Relaxed point defects in Te2Ti3O12 (P321)

Each is one defect in a periodic cell, named by the atoms that it adds and removes. Nearby atoms may have rearranged, and its site needn't be the most stable one. Unless it was free, the lattice is the bulk crystal's, which may come from another functional.

One O vacancy (O35Te6Ti9, charge +2), loosely relaxed in r2SCAN:
50
Lattice="-4.3339 -7.5066 0 -8.6679 0 0 0 0 -9.5861" pbc="T T T"
O -4.427 -5.879 -8.555
O -7.236 -0.686 -8.553
O -2.941 -3.27 -8.475
O -1.34 -0.882 -8.535
O -10.137 -5.956 -8.442
O -5.748 -3.283 -8.449
O -4.374 -0.877 -8.445
O -7.185 -5.791 -8.338
O -8.482 -3.411 -8.077
Te -8.777 -5.167 -7.422
Te -4.325 -2.501 -7.348
Ti -7.397 -2.033 -7.251
Ti -6.846 -7.459 -7.073
Ti -11.718 -5.331 -7.066
O -10.166 -4.504 -6.365
O -4.203 -4.112 -6.365
O -3.041 -1.55 -6.352
O -5.826 -1.924 -6.332
O -8.269 -6.463 -6.208
O -5.6 -6.838 -5.976
O -11.683 -6.745 -5.95
O -8.531 -1.593 -5.937
Te -8.629 -0.046 -4.793
O -4.3 -6.001 -3.699
O -1.339 -0.737 -3.694
O -7.345 -0.8 -3.639
O -3.104 -3.563 -3.268
O -5.875 -3.055 -3.292
O -4.049 -0.927 -3.281
O -7.36 -5.895 -3.223
O -10.136 -5.687 -3.154
O -8.555 -3.389 -3.196
Ti -2.573 -0.035 -2.578
Ti -3.142 -5.283 -2.539
Ti -7.343 -2.202 -2.51
Te -4.353 -2.522 -2.353
Te -8.673 -4.986 -2.213
O -4.435 -4.162 -1.22
O -2.875 -1.745 -1.237
O -5.729 -1.62 -1.227
O -11.581 -6.775 -1.068
O -8.648 -6.6 -1.097
O -5.734 -6.635 -1.066
O -7.275 -4.201 -1.086
O -9.986 -4.155 -1.023
O -8.728 -1.625 -0.997
Ti -1.676 -2.612 -0.097
Ti -5.514 -0.057 -0.107
Te -4.367 -7.468 -0.041
Ti -5.874 -4.749 -0.026

One O vacancy (O35Te6Ti9), loosely relaxed in r2SCAN:
50
Lattice="-4.3339 -7.5066 0 -8.6679 0 0 0 0 -9.5861" pbc="T T T"
Ti -9.818 -7.414 -9.57
Ti -5.971 -4.858 -9.528
Ti -10.211 -2.715 -9.533
O -4.377 -5.88 -8.587
O -1.341 -0.835 -8.577
O -5.846 -3.299 -8.469
O -2.974 -3.337 -8.496
O -4.369 -0.917 -8.465
O -7.225 -0.636 -8.527
O -7.07 -5.867 -8.358
O -8.739 -3.154 -8.384
O -9.937 -5.852 -8.283
Te -4.38 -2.554 -7.371
Ti -7.485 -2.084 -7.35
Ti -6.926 -7.494 -7.105
Ti -11.639 -5.326 -7.092
Te -8.61 -4.992 -7.024
O -4.274 -4.184 -6.437
O -5.887 -1.946 -6.4
O -3.038 -1.665 -6.415
O -8.389 -6.723 -6.262
O -10.271 -4.475 -6.217
O -5.664 -6.877 -5.966
O -11.716 -6.76 -5.986
O -8.558 -1.614 -5.981
Te -8.649 -0.055 -4.829
O -4.249 -6.025 -3.701
O -7.352 -0.839 -3.7
O -1.338 -0.746 -3.699
O -7.361 -5.92 -3.227
O -10.121 -5.676 -3.184
O -3.127 -3.536 -3.233
O -8.505 -3.392 -3.216
O -5.82 -3.023 -3.205
O -4.04 -0.943 -3.221
Ti -3.126 -5.241 -2.527
Ti -7.302 -2.182 -2.496
Ti -2.563 -0.069 -2.548
Te -8.661 -4.982 -2.224
Te -4.318 -2.502 -2.194
O -4.413 -4.173 -1.175
O -2.812 -1.722 -1.192
O -5.722 -1.55 -1.171
O -8.621 -6.586 -1.093
O -5.689 -6.622 -1.119
O -10.022 -4.179 -1.092
O -7.284 -4.209 -1.094
O -8.681 -1.57 -1.063
O -11.525 -6.73 -1.037
Te -4.349 -7.458 -0.064

One O vacancy (O35Te6Ti9, charge -2), loosely relaxed in r2SCAN:
50
Lattice="-4.3339 -7.5066 0 -8.6679 0 0 0 0 -9.5861" pbc="T T T"
Te -0.064 -0.022 -9.545
O -4.383 -5.912 -8.517
O -2.861 -3.457 -8.461
O -7.287 -0.794 -8.548
O -1.42 -0.837 -8.492
O -10.061 -5.994 -8.377
O -7.176 -5.797 -8.388
O -8.764 -3.414 -8.419
O -5.922 -3.363 -8.403
Te -4.328 -2.32 -7.491
Te -8.667 -5.054 -7.349
Ti -3.042 -5.188 -7.097
Ti -7.39 -2.302 -7.074
Ti -6.746 -7.401 -6.986
O -8.383 -6.663 -6.406
O -4.2 -3.92 -6.442
O -2.93 -1.505 -6.372
O -10.152 -4.501 -6.342
O -7.514 -4.006 -6.292
O -5.835 -1.78 -6.344
O -8.574 -1.435 -5.956
O -11.74 -6.561 -5.887
O -5.635 -6.674 -5.802
Te -12.93 -7.483 -4.732
O -1.29 -0.779 -3.654
O -4.307 -6.004 -3.551
O -7.321 -0.793 -3.607
O -10.212 -5.718 -3.359
O -7.227 -6.035 -3.324
O -3.146 -3.499 -3.281
O -8.502 -3.355 -3.343
O -5.82 -2.983 -3.264
O -4.02 -0.929 -3.227
Ti -3.047 -5.186 -2.509
Ti -7.351 -2.264 -2.48
Ti -2.506 -0.092 -2.499
Te -8.631 -5.049 -2.385
Te -4.338 -2.484 -2.231
O -4.44 -4.128 -1.18
O -7.146 -3.984 -1.156
O -11.599 -6.77 -1.06
O -10.324 -4.241 -1.142
O -2.866 -1.772 -1.147
O -5.702 -1.613 -1.119
O -8.602 -6.89 -1.012
O -5.708 -6.655 -1.038
O -8.77 -1.612 -1.039
Ti -10.03 -7.414 -0.162
Ti -5.948 -4.712 -0.025
Ti -10.253 -2.851 -0.035

One O vacancy (O35Te6Ti9, charge +1, atomic moments summing to 0.8 μB), loosely relaxed in r2SCAN:
50
Lattice="-4.3339 -7.5066 0 -8.6679 0 0 0 0 -9.5861" pbc="T T T"
Ti -10.24 -2.787 -9.576
Te -0.092 -0.027 -9.575
O -4.43 -5.915 -8.558
O -7.282 -0.728 -8.584
O -2.888 -3.461 -8.511
O -5.839 -3.367 -8.475
O -1.426 -0.892 -8.531
O -10.038 -6.014 -8.395
O -7.163 -5.816 -8.401
O -8.76 -3.38 -8.413
Te -4.329 -2.547 -7.357
Te -8.638 -5.048 -7.349
Ti -11.649 -5.348 -7.091
Ti -7.44 -2.274 -7.106
Ti -6.765 -7.396 -7.017
O -8.36 -6.656 -6.409
O -10.155 -4.526 -6.377
O -4.186 -4.12 -6.368
O -5.805 -1.788 -6.407
O -2.971 -1.551 -6.446
O -7.477 -3.972 -6.337
O -8.609 -1.478 -5.963
O -11.664 -6.693 -5.906
O -5.607 -6.679 -5.879
Te -12.955 -7.5 -4.775
O -1.346 -0.702 -3.691
O -4.256 -5.973 -3.65
O -7.363 -0.809 -3.628
O -10.125 -5.671 -3.26
O -3.133 -3.46 -3.274
O -8.545 -3.379 -3.251
O -7.332 -5.914 -3.244
O -5.846 -2.987 -3.187
O -4.056 -0.895 -3.219
Ti -3.094 -5.149 -2.568
Ti -7.367 -2.207 -2.488
Ti -2.555 -0.051 -2.532
Te -8.663 -4.992 -2.29
Te -4.334 -2.454 -2.221
O -10.078 -4.238 -1.161
O -4.42 -4.146 -1.205
O -11.634 -6.715 -1.094
O -5.728 -6.66 -1.07
O -8.691 -6.597 -1.138
O -7.31 -4.198 -1.134
O -2.873 -1.727 -1.142
O -8.751 -1.609 -1.054
O -5.7 -1.551 -1.094
Ti -10.107 -7.321 -0.239
Ti -5.909 -4.787 -0.037

One O vacancy (O35Te6Ti9, charge +2), loosely relaxed in HSE06:
50
Lattice="-4.3339 -7.5066 0 -8.6679 0 0 0 0 -9.5861" pbc="T T T"
O -4.416 -5.888 -8.562
O -7.249 -0.699 -8.55
O -5.7 -3.309 -8.493
O -2.921 -3.245 -8.495
O -4.401 -0.891 -8.477
O -1.335 -0.876 -8.542
O -10.122 -5.965 -8.435
O -7.182 -5.805 -8.335
O -8.42 -3.439 -7.991
Te -8.764 -5.189 -7.413
Te -4.322 -2.503 -7.39
Ti -7.405 -2.02 -7.221
Ti -6.839 -7.457 -7.069
Ti -11.707 -5.338 -7.062
O -10.162 -4.536 -6.373
O -4.178 -4.105 -6.406
O -5.821 -1.955 -6.369
O -3.055 -1.541 -6.395
O -8.249 -6.47 -6.202
O -5.607 -6.843 -5.975
O -11.7 -6.736 -5.947
O -8.529 -1.574 -5.919
Te -8.637 -0.035 -4.792
O -4.29 -5.996 -3.703
O -1.352 -0.708 -3.697
O -7.367 -0.801 -3.64
O -3.123 -3.566 -3.253
O -5.886 -3.039 -3.281
O -4.043 -0.932 -3.261
O -7.381 -5.903 -3.194
O -8.54 -3.393 -3.171
O -10.145 -5.657 -3.124
Ti -2.582 -0.036 -2.583
Ti -3.153 -5.278 -2.544
Ti -7.344 -2.19 -2.523
Te -4.366 -2.524 -2.343
Te -8.676 -4.98 -2.185
O -4.446 -4.159 -1.233
O -2.884 -1.751 -1.246
O -5.729 -1.611 -1.238
O -11.585 -6.777 -1.064
O -8.673 -6.591 -1.082
O -5.725 -6.639 -1.066
O -7.275 -4.223 -1.067
O -9.962 -4.131 -0.999
O -8.732 -1.615 -1
Ti -1.687 -2.587 -0.122
Ti -5.524 -0.056 -0.114
Te -4.364 -7.47 -0.04
Ti -5.874 -4.764 -0.031

One O vacancy (O35Te6Ti9, charge +1, atomic moments summing to 0.8 μB), loosely relaxed in HSE06:
50
Lattice="-4.3339 -7.5066 0 -8.6679 0 0 0 0 -9.5861" pbc="T T T"
Ti -5.917 -4.804 -9.571
Ti -1.571 -2.687 -9.574
O -4.397 -5.884 -8.574
O -5.797 -3.3 -8.476
O -2.958 -3.282 -8.506
O -4.398 -0.915 -8.475
O -1.322 -0.856 -8.547
O -7.231 -0.647 -8.537
O -10.031 -5.899 -8.355
O -7.122 -5.807 -8.337
O -8.675 -3.257 -8.268
Te -4.361 -2.531 -7.382
Te -8.693 -5.065 -7.265
Ti -7.46 -2.033 -7.314
Ti -6.891 -7.475 -7.079
Ti -11.67 -5.332 -7.073
O -4.232 -4.144 -6.435
O -5.881 -1.96 -6.406
O -3.063 -1.604 -6.411
O -8.352 -6.637 -6.279
O -10.227 -4.486 -6.303
O -5.65 -6.876 -5.954
O -11.718 -6.738 -5.962
O -8.528 -1.588 -5.965
Te -8.642 -0.044 -4.809
O -4.254 -6.019 -3.696
O -7.359 -0.836 -3.684
O -1.332 -0.73 -3.69
O -7.365 -5.931 -3.191
O -3.125 -3.56 -3.215
O -8.497 -3.402 -3.176
O -5.832 -3.02 -3.207
O -4.02 -0.948 -3.212
O -10.125 -5.664 -3.143
Ti -2.555 -0.07 -2.554
Ti -3.132 -5.266 -2.536
Ti -7.308 -2.183 -2.509
Te -8.657 -4.992 -2.2
Te -4.319 -2.512 -2.23
O -4.428 -4.168 -1.18
O -2.817 -1.756 -1.193
O -5.713 -1.574 -1.188
O -11.56 -6.752 -1.05
O -8.651 -6.586 -1.071
O -5.71 -6.636 -1.079
O -7.272 -4.232 -1.069
O -9.977 -4.16 -1.038
O -8.693 -1.594 -1.016
Ti -9.838 -7.493 -0.047
Te -4.355 -7.462 -0.048

One O vacancy (O35Te6Ti9), loosely relaxed in HSE06:
50
Lattice="-4.3339 -7.5066 0 -8.6679 0 0 0 0 -9.5861" pbc="T T T"
Ti -9.823 -7.43 -9.577
Ti -5.972 -4.867 -9.52
Ti -10.195 -2.708 -9.521
O -4.372 -5.883 -8.593
O -1.336 -0.826 -8.586
O -5.822 -3.315 -8.482
O -2.966 -3.311 -8.503
O -4.392 -0.926 -8.48
O -7.233 -0.634 -8.534
O -7.059 -5.869 -8.355
O -8.736 -3.121 -8.369
O -9.952 -5.864 -8.289
Te -4.38 -2.555 -7.393
Ti -7.491 -2.056 -7.349
Ti -6.919 -7.492 -7.103
Ti -11.641 -5.328 -7.079
Te -8.634 -5.025 -7.064
O -4.258 -4.172 -6.452
O -5.894 -1.97 -6.43
O -3.053 -1.654 -6.44
O -8.369 -6.722 -6.276
O -10.272 -4.505 -6.222
O -5.667 -6.889 -5.965
O -11.728 -6.753 -5.982
O -8.544 -1.597 -5.986
Te -8.651 -0.049 -4.829
O -4.235 -6.026 -3.706
O -7.365 -0.847 -3.709
O -1.339 -0.728 -3.703
O -7.379 -5.936 -3.191
O -10.123 -5.652 -3.154
O -3.138 -3.544 -3.22
O -8.483 -3.4 -3.188
O -5.82 -3.006 -3.194
O -4.023 -0.954 -3.208
Ti -2.561 -0.081 -2.551
Ti -3.132 -5.237 -2.533
Ti -7.297 -2.174 -2.507
Te -8.661 -4.98 -2.197
Te -4.317 -2.506 -2.184
O -4.416 -4.171 -1.179
O -2.811 -1.733 -1.193
O -5.714 -1.552 -1.178
O -8.65 -6.579 -1.07
O -5.688 -6.624 -1.115
O -9.998 -4.163 -1.065
O -7.282 -4.233 -1.071
O -8.677 -1.562 -1.064
O -11.53 -6.733 -1.037
Te -4.348 -7.455 -0.069
